Relaxed point defects in Cu2ZnSiSe4 (I-4)

Each is one defect in a periodic cell, named by the atoms that it adds and removes. Nearby atoms may have rearranged, and its site needn't be the most stable one. Unless it was free, the lattice is the bulk crystal's, which may come from another functional.

One Se vacancy (Cu16Se31Si8Zn8), relaxed in r2SCAN+rVV10:
63
Lattice="-11.0693 0 0 0 -11.0693 0 16.604 16.604 10.8913" pbc="T T T"
Cu -5.509 -11.009 0.016
Zn -2.736 -2.754 0.022
Se -6.929 -6.886 1.423
Se -1.399 -6.835 1.415
Se 1.41 -4.253 1.386
Se -4.121 -4.23 1.411
Se -6.942 -1.282 1.404
Se -1.377 -1.311 1.434
Se 1.408 1.315 1.399
Se -4.094 1.363 1.441
Si 2.756 -5.595 2.749
Si -2.773 -5.537 2.747
Cu -5.534 -2.761 2.708
Cu 0.038 -2.79 2.743
Si 2.749 0.002 2.748
Si -2.707 0.026 2.773
Cu -5.591 2.71 2.821
Cu 0.002 2.771 2.75
Se 4.077 -4.19 4.024
Se -4.094 -1.326 4.039
Se -1.456 -4.174 4.068
Se 1.449 -1.341 4.084
Se -1.357 1.333 4.133
Se 1.475 4.105 4.129
Se -4.07 4.156 4.079
Se 3.925 1.386 4.193
Cu 2.808 -2.763 5.445
Cu 8.305 -2.712 5.472
Zn 5.509 -0.006 5.477
Cu -2.71 2.769 5.475
Zn -0.003 5.519 5.454
Zn 5.477 5.49 5.461
Zn 0.42 0.264 5.68
Cu 2.246 2.262 5.918
Se 4.045 3.963 6.792
Se 6.91 6.95 6.843
Se 1.366 6.994 6.844
Se 9.818 9.727 6.762
Se 6.892 1.459 6.856
Se 9.844 3.984 6.889
Se 4.162 9.631 6.892
Cu 1.85 11.886 7.845
Si 11.352 2.637 8.082
Si 5.464 2.732 8.139
Si 5.543 8.31 8.135
Si 11.078 8.358 8.113
Cu 2.787 5.517 8.176
Cu 8.348 5.464 8.161
Cu 8.368 11.079 8.161
Se 12.417 9.797 9.333
Se 4.048 12.428 9.346
Se 9.784 6.975 9.449
Se 9.838 12.5 9.448
Se 6.805 4.084 9.462
Se 12.408 4.144 9.519
Se 4.223 6.959 9.479
Se 6.86 9.68 9.462
Zn 13.832 8.391 10.835
Cu 5.46 11.104 10.812
Cu 5.536 5.535 10.874
Zn 8.298 8.304 10.871
Cu 11.069 11.039 10.887
Zn 8.331 13.826 10.861
